Relaxed structures: TiMo3

Films of TiMo3 with (010) faces were cut to different thicknesses. Each has the bulk's composition, and bare surfaces. Indices refer to the conventional cell of the ordered crystal (P21/m). On the cubic axes of the simpler crystal in which Ti and Mo aren't told apart, (010) is of the type {110}. The in-plane lattice was held at the bulk's, and all atoms relaxed.

TiMo3 (P21/m), relaxed in r2SCAN (VASP):
{"group": "P2_1/m", "cell": {"a": 5.276, "b": 4.443, "c": 5.419, "beta": 99.42}, "sites": [["Mo", "2e", 0.1305, 0.75, 0.686], ["Mo", "2e", 0.3645, 0.25, 0.5586], ["Mo", "2e", 0.3864, 0.25, 0.0641], ["Ti", "2e", 0.1226, 0.75, 0.1843]]}

TiMo3 (P21/m), relaxed in PBEsol (GPAW):
{"group": "P2_1/m", "cell": {"a": 5.215, "b": 4.408, "c": 5.386, "beta": 99.62}, "sites": [["Mo", "2e", 0.1296, 0.75, 0.6862], ["Mo", "2e", 0.3661, 0.25, 0.5592], ["Mo", "2e", 0.3847, 0.25, 0.0641], ["Ti", "2e", 0.123, 0.75, 0.1848]]}

The (010) surface of TiMo3 (P21/m), 4.4 Å film, relaxed in r2SCAN (VASP):
8
Lattice="5.4191 0.0087 0 -0.8725 5.2029 0 0 0 15.2043" pbc="T T F"
Ti 3.654 4.592 6.542
Mo 2.722 1.858 6.634
Mo -0.03 2.023 6.577
Mo 0.94 4.536 6.58
Mo 3.607 0.675 8.624
Mo 4.577 3.188 8.627
Mo 1.825 3.354 8.57
Ti 0.893 0.619 8.663

The (010) surface of TiMo3 (P21/m), 4.4 Å film, relaxed in PBEsol (GPAW):
8
Lattice="5.3864 0.002 0 -0.8736 5.141 0 0 0 15.2043" pbc="T T F"
Ti 3.628 4.523 6.537
Mo 2.695 1.848 6.629
Mo -0.019 1.989 6.587
Mo 0.927 4.481 6.597
Mo 3.586 0.662 8.607
Mo 4.532 3.154 8.617
Mo 1.818 3.295 8.576
Ti 0.885 0.62 8.668

The (010) surface of TiMo3 (P21/m), 6.6 Å film, relaxed in r2SCAN (VASP):
12
Lattice="5.4191 0.0087 0 -0.8725 5.2029 0 0 0 17.4087" pbc="T T F"
Mo 0.939 4.528 6.538
Ti 3.641 4.566 6.478
Mo 2.732 1.87 6.579
Mo 0.007 2.046 6.553
Ti 0.88 0.639 8.704
Mo 3.587 0.667 8.704
Mo 4.556 3.228 8.704
Mo 1.843 3.304 8.704
Mo 2.732 1.87 10.829
Mo 0.007 2.046 10.856
Mo 0.939 4.528 10.87
Ti 3.641 4.566 10.93

The (010) surface of TiMo3 (P21/m), 6.6 Å film, relaxed in PBEsol (GPAW):
12
Lattice="5.3864 0.002 0 -0.8736 5.141 0 0 0 17.4087" pbc="T T F"
Ti 3.609 4.503 6.487
Mo 2.712 1.854 6.591
Mo 0.009 2.013 6.572
Mo 0.927 4.476 6.56
Ti 0.877 0.631 8.704
Mo 3.572 0.65 8.704
Mo 4.519 3.191 8.704
Mo 1.827 3.255 8.704
Mo 2.712 1.854 10.818
Mo 0.009 2.013 10.837
Mo 0.927 4.476 10.849
Ti 3.609 4.503 10.921

The (010) surface of TiMo3 (P21/m), 8.8 Å film, relaxed in r2SCAN (VASP):
16
Lattice="5.4191 0.0087 0 -0.8725 5.2029 0 0 0 19.613" pbc="T T F"
Mo 0.019 2.045 6.541
Mo 0.938 4.516 6.532
Ti 3.637 4.563 6.514
Mo 2.711 1.863 6.583
Ti 0.882 0.639 8.675
Mo 3.591 0.672 8.689
Mo 4.546 3.22 8.691
Mo 1.835 3.303 8.686
Mo 2.712 1.909 10.927
Mo 0.001 1.992 10.922
Mo 0.956 4.539 10.924
Ti 3.665 4.573 10.937
Mo 1.835 3.349 13.03
Ti 0.909 0.649 13.099
Mo 3.609 0.696 13.081
Mo 4.528 3.166 13.072

The (010) surface of TiMo3 (P21/m), 8.8 Å film, relaxed in PBEsol (GPAW):
16
Lattice="5.3864 0.002 0 -0.8736 5.141 0 0 0 19.613" pbc="T T F"
Ti 3.607 4.5 6.532
Mo 2.692 1.849 6.603
Mo 0.019 2.01 6.571
Mo 0.926 4.464 6.564
Ti 0.88 0.631 8.687
Mo 3.574 0.656 8.698
Mo 4.51 3.182 8.701
Mo 1.818 3.255 8.697
Mo 2.695 1.888 10.916
Mo 0.003 1.961 10.912
Mo 0.939 4.487 10.915
Ti 3.633 4.512 10.926
Mo 3.587 0.679 13.049
Mo 4.494 3.133 13.042
Mo 1.821 3.294 13.01
Ti 0.906 0.643 13.081
